Relaxed structures: Fm-3m MgO(100) on P4/nmm CaHBr(001)

8 cells of MgO(100) on 5 of CaHBr(001), with [010] along [120]; the film is strained by +2.6% and +2.6% in the plane and −1.2% along its normal. The learned potential PET-MAD placed the film on the substrate, for up to three pairs of terminations. DFT then relaxed up to 6 Å on each side of the interface, with the rest of the substrate held and the rest of the film rigid, and the same atoms of each slab alone.

The interface (30 Br, 30 Ca, 30 H, 72 Mg and 72 O atoms), relaxed in r2SCAN+rVV10:
234
Lattice="3.8405 7.681 0 -7.681 3.8405 0 0 0 53.76" pbc="T T F"
Br -5.762 3.845 6.515
Br -1.922 3.845 6.515
Br 1.919 3.845 6.515
Br -1.922 7.685 6.515
Br 1.919 7.685 6.515
Ca -3.842 1.923 7.872
Ca -0.001 1.923 7.872
Ca -3.842 5.763 7.872
Ca -0.001 5.763 7.872
Ca -3.842 9.604 7.872
H -0.001 0.002 9.159
H -1.927 1.922 9.158
H -3.841 3.843 9.159
H -0.001 3.843 9.159
H -5.767 5.762 9.158
H -1.927 5.762 9.158
H 1.914 5.762 9.158
H -3.841 7.683 9.159
H -0.001 7.683 9.159
H -1.927 9.603 9.158
Ca -5.767 3.843 10.453
Ca -1.926 3.843 10.453
Ca 1.914 3.843 10.453
Ca -1.926 7.683 10.453
Ca 1.914 7.683 10.453
Br -3.841 1.92 11.753
Br 0 1.92 11.753
Br -3.84 5.761 11.753
Br 0 5.761 11.753
Br -3.841 9.601 11.753
Br -5.761 3.84 14.424
Br -1.92 3.841 14.424
Br 1.92 3.841 14.424
Br -1.92 7.681 14.424
Br 1.92 7.681 14.424
Ca -3.841 1.92 15.736
Ca 0 1.92 15.736
Ca -3.84 5.761 15.736
Ca 0 5.761 15.736
Ca -3.841 9.601 15.736
H 0 0 17.028
H -1.92 1.92 17.028
H -3.841 3.84 17.028
H 0 3.84 17.028
H -5.761 5.761 17.028
H -1.92 5.761 17.028
H 1.92 5.761 17.028
H -3.841 7.681 17.028
H 0 7.681 17.028
H -1.92 9.601 17.028
Ca -5.761 3.84 18.321
Ca -1.92 3.841 18.321
Ca 1.92 3.841 18.321
Ca -1.92 7.681 18.321
Ca 1.92 7.681 18.321
Br -3.841 1.92 19.633
Br 0 1.92 19.633
Br -3.84 5.761 19.633
Br 0 5.761 19.633
Br -3.841 9.601 19.633
Br -5.761 3.84 22.304
Br -1.92 3.841 22.304
Br 1.92 3.841 22.304
Br -1.92 7.681 22.304
Br 1.92 7.681 22.304
Ca -3.837 1.919 23.608
Ca -0.002 1.922 23.601
Ca -3.841 5.758 23.615
Ca -0.002 5.758 23.609
Ca -3.839 9.604 23.616
H 0.002 0.012 24.885
H -1.915 1.921 24.887
H -3.838 3.833 24.891
H -0.005 3.837 24.886
H -5.77 5.761 24.883
H -1.922 5.755 24.889
H 1.917 5.763 24.887
H -3.842 7.681 24.885
H 0.002 7.678 24.883
H -1.911 9.601 24.885
Ca -5.759 3.843 26.169
Ca -1.92 3.833 26.189
Ca 1.912 3.841 26.163
Ca -1.916 7.676 26.159
Ca 1.923 7.685 26.171
Br 0.001 1.936 27.515
Br -3.863 5.756 27.48
Br -0.009 5.756 27.493
Br -3.825 9.616 27.469
Br 0.016 9.576 27.499
O -2.131 3.312 30.646
Mg -0.204 2.341 30.692
Mg -4.051 4.27 30.723
O 0.76 4.262 30.672
O -5.962 5.219 30.672
Mg -1.166 5.233 30.719
O -3.081 6.194 30.697
Mg 1.71 6.179 30.73
Mg -5.003 7.142 30.74
O -0.215 7.152 30.684
O 2.665 8.093 30.66
O -4.053 9.054 30.707
Mg 0.741 9.065 30.706
O -1.185 10.028 30.685
Mg -3.094 10.977 30.73
Mg -2.134 8.107 30.751
O -0.213 2.342 32.761
Mg -2.127 3.303 32.761
O -4.047 4.263 32.775
Mg 0.748 4.259 32.769
Mg -5.973 5.222 32.769
O -1.166 5.22 32.773
Mg -3.087 6.182 32.779
O 1.707 6.185 32.778
O -5.013 7.139 32.784
Mg -0.208 7.147 32.773
O -2.128 8.106 32.79
Mg 2.668 8.107 32.764
Mg -4.053 9.064 32.782
O 0.753 9.07 32.767
Mg -1.169 10.028 32.774
O -3.094 10.988 32.779
Mg -0.212 2.343 34.844
O -2.129 3.303 34.839
Mg -4.049 4.263 34.846
O 0.749 4.262 34.842
O -5.972 5.223 34.842
Mg -1.169 5.222 34.846
O -3.089 6.182 34.845
Mg 1.709 6.185 34.847
Mg -5.013 7.142 34.849
O -0.209 7.145 34.843
O 2.669 8.106 34.84
O -4.052 9.065 34.846
Mg 0.752 9.066 34.845
O -1.169 10.026 34.843
Mg -3.092 10.987 34.847
Mg -2.129 8.105 34.85
O -0.21 2.344 36.916
Mg -2.13 3.304 36.916
O -4.051 4.264 36.916
Mg 0.75 4.264 36.916
Mg -5.971 5.224 36.916
O -1.17 5.224 36.916
Mg -3.091 6.184 36.916
O 1.71 6.184 36.916
O -5.011 7.144 36.916
Mg -0.21 7.144 36.916
O -2.13 8.104 36.916
Mg 2.67 8.104 36.916
Mg -4.051 9.064 36.916
O 0.75 9.064 36.916
Mg -1.17 10.024 36.916
O -3.091 10.985 36.916
Mg -0.21 2.344 38.984
O -2.13 3.304 38.984
Mg -4.051 4.264 38.984
O 0.75 4.264 38.984
O -5.971 5.224 38.984
Mg -1.17 5.224 38.984
O -3.091 6.184 38.984
Mg 1.71 6.184 38.984
Mg -5.011 7.144 38.984
O -0.21 7.144 38.984
Mg -2.13 8.104 38.984
O 2.67 8.104 38.984
O -4.051 9.064 38.984
Mg 0.75 9.064 38.984
O -1.17 10.024 38.984
Mg -3.091 10.985 38.984
O -0.21 2.344 41.051
Mg -2.13 3.304 41.051
O -4.051 4.264 41.051
Mg 0.75 4.264 41.051
Mg -5.971 5.224 41.051
O -1.17 5.224 41.051
Mg -3.091 6.184 41.051
O 1.71 6.184 41.051
O -5.011 7.144 41.051
Mg -0.21 7.144 41.051
O -2.13 8.104 41.051
Mg 2.67 8.104 41.051
Mg -4.051 9.064 41.051
O 0.75 9.064 41.051
Mg -1.17 10.024 41.051
O -3.091 10.985 41.051
Mg -0.214 2.343 43.122
O -2.132 3.303 43.107
Mg -4.054 4.263 43.122
O 0.748 4.263 43.107
O -5.973 5.223 43.107
Mg -1.174 5.223 43.122
O -3.092 6.184 43.107
Mg 1.706 6.183 43.122
Mg -5.014 7.143 43.122
O -0.212 7.144 43.107
Mg -2.134 8.104 43.122
O 2.668 8.104 43.107
O -4.053 9.064 43.107
Mg 0.746 9.064 43.122
O -1.172 10.024 43.107
Mg -3.094 10.984 43.122
O -0.213 2.343 45.173
Mg -2.132 3.304 45.191
O -4.054 4.263 45.173
Mg 0.748 4.264 45.191
Mg -5.973 5.224 45.191
O -1.173 5.223 45.173
Mg -3.092 6.184 45.191
O 1.707 6.184 45.173
O -5.014 7.144 45.173
Mg -0.212 7.144 45.191
O -2.134 8.104 45.173
Mg 2.668 8.105 45.191
Mg -4.053 9.065 45.191
O 0.747 9.064 45.173
Mg -1.172 10.025 45.191
O -3.094 10.984 45.173
Mg -0.213 2.343 47.251
O -2.133 3.303 47.274
Mg -4.053 4.263 47.251
O 0.748 4.263 47.274
O -5.973 5.224 47.274
Mg -1.173 5.223 47.251
O -3.093 6.184 47.274
Mg 1.708 6.184 47.251
Mg -5.013 7.144 47.251
O -0.212 7.144 47.274
Mg -2.133 8.104 47.251
O 2.668 8.104 47.274
O -4.053 9.064 47.274
Mg 0.748 9.064 47.251
O -1.173 10.024 47.274
Mg -3.093 10.984 47.251

The strained slab of Fm-3m MgO(100) alone (72 Mg and 72 O atoms), relaxed in r2SCAN+rVV10:
144
Lattice="3.8405 7.681 0 -7.681 3.8405 0 0 0 30.24" pbc="T T F"
O -2.128 3.304 6.815
O 0.752 4.264 6.815
O -5.969 5.224 6.815
O -3.088 6.184 6.815
O -0.208 7.144 6.815
O 2.672 8.104 6.815
O -4.048 9.065 6.815
O -1.168 10.025 6.815
Mg -0.208 2.344 6.859
Mg -4.049 4.264 6.859
Mg -1.168 5.224 6.859
Mg 1.712 6.184 6.859
Mg -5.009 7.144 6.859
Mg -2.128 8.104 6.859
Mg 0.752 9.065 6.859
Mg -3.088 10.985 6.859
O -0.208 2.344 8.914
Mg -2.128 3.304 8.906
O -4.048 4.264 8.914
Mg 0.752 4.264 8.906
Mg -5.969 5.224 8.906
O -1.168 5.224 8.914
Mg -3.088 6.184 8.906
O 1.712 6.184 8.914
O -5.008 7.144 8.914
Mg -0.208 7.144 8.906
O -2.128 8.104 8.914
Mg 2.672 8.104 8.906
Mg -4.048 9.065 8.906
O 0.752 9.065 8.914
Mg -1.168 10.025 8.906
O -3.088 10.985 8.914
Mg -0.208 2.344 10.982
O -2.128 3.304 10.981
Mg -4.048 4.264 10.982
O 0.752 4.264 10.981
O -5.968 5.224 10.981
Mg -1.168 5.224 10.982
O -3.088 6.184 10.981
Mg 1.712 6.184 10.982
Mg -5.008 7.144 10.982
O -0.208 7.144 10.981
Mg -2.128 8.105 10.982
O 2.673 8.104 10.981
O -4.048 9.065 10.981
Mg 0.752 9.065 10.982
O -1.168 10.025 10.981
Mg -3.088 10.985 10.982
O -0.208 2.344 13.052
Mg -2.128 3.304 13.052
O -4.048 4.264 13.052
Mg 0.752 4.264 13.052
Mg -5.968 5.224 13.052
O -1.168 5.224 13.052
Mg -3.088 6.184 13.052
O 1.713 6.184 13.052
O -5.008 7.144 13.052
Mg -0.208 7.144 13.052
O -2.128 8.104 13.052
Mg 2.673 8.104 13.052
Mg -4.048 9.065 13.052
O 0.752 9.065 13.052
Mg -1.168 10.025 13.052
O -3.088 10.985 13.052
Mg -0.208 2.344 15.12
O -2.128 3.304 15.12
Mg -4.048 4.264 15.12
O 0.752 4.264 15.12
O -5.968 5.224 15.12
Mg -1.168 5.224 15.12
O -3.088 6.184 15.12
Mg 1.713 6.184 15.12
Mg -5.008 7.144 15.12
O -0.208 7.144 15.12
Mg -2.128 8.104 15.12
O 2.673 8.104 15.12
O -4.048 9.065 15.12
Mg 0.752 9.065 15.12
O -1.168 10.025 15.12
Mg -3.088 10.985 15.12
O -0.208 2.344 17.188
Mg -2.128 3.304 17.188
O -4.048 4.264 17.188
Mg 0.752 4.264 17.188
Mg -5.968 5.224 17.188
O -1.168 5.224 17.188
Mg -3.088 6.184 17.188
O 1.713 6.184 17.188
O -5.008 7.144 17.188
Mg -0.208 7.144 17.188
O -2.128 8.104 17.188
Mg 2.673 8.104 17.188
Mg -4.048 9.065 17.188
O 0.752 9.065 17.188
Mg -1.168 10.025 17.188
O -3.088 10.985 17.188
O -2.13 3.304 19.244
O 0.75 4.264 19.244
O -5.97 5.224 19.244
O -3.09 6.184 19.244
O -0.21 7.144 19.244
O 2.671 8.104 19.244
O -4.05 9.064 19.244
O -1.17 10.024 19.244
Mg -0.211 2.343 19.259
Mg -4.052 4.263 19.259
Mg -1.171 5.223 19.259
Mg 1.709 6.184 19.259
Mg -5.012 7.144 19.259
Mg -2.131 8.104 19.259
Mg 0.749 9.064 19.259
Mg -3.092 10.984 19.259
O -0.211 2.343 21.31
Mg -2.13 3.304 21.328
O -4.051 4.264 21.31
Mg 0.751 4.264 21.328
Mg -5.97 5.224 21.328
O -1.171 5.224 21.31
Mg -3.09 6.185 21.328
O 1.709 6.184 21.31
O -5.011 7.144 21.31
Mg -0.21 7.145 21.328
O -2.131 8.104 21.31
Mg 2.671 8.105 21.328
Mg -4.05 9.065 21.328
O 0.749 9.064 21.31
Mg -1.17 10.025 21.328
O -3.091 10.985 21.31
Mg -0.21 2.343 23.387
O -2.13 3.304 23.41
Mg -4.051 4.264 23.387
O 0.75 4.264 23.41
O -5.971 5.224 23.41
Mg -1.17 5.224 23.387
O -3.09 6.184 23.41
Mg 1.71 6.184 23.387
Mg -5.011 7.144 23.387
O -0.21 7.144 23.41
Mg -2.13 8.104 23.387
O 2.67 8.104 23.41
O -4.05 9.065 23.41
Mg 0.75 9.064 23.387
O -1.17 10.025 23.41
Mg -3.091 10.985 23.387
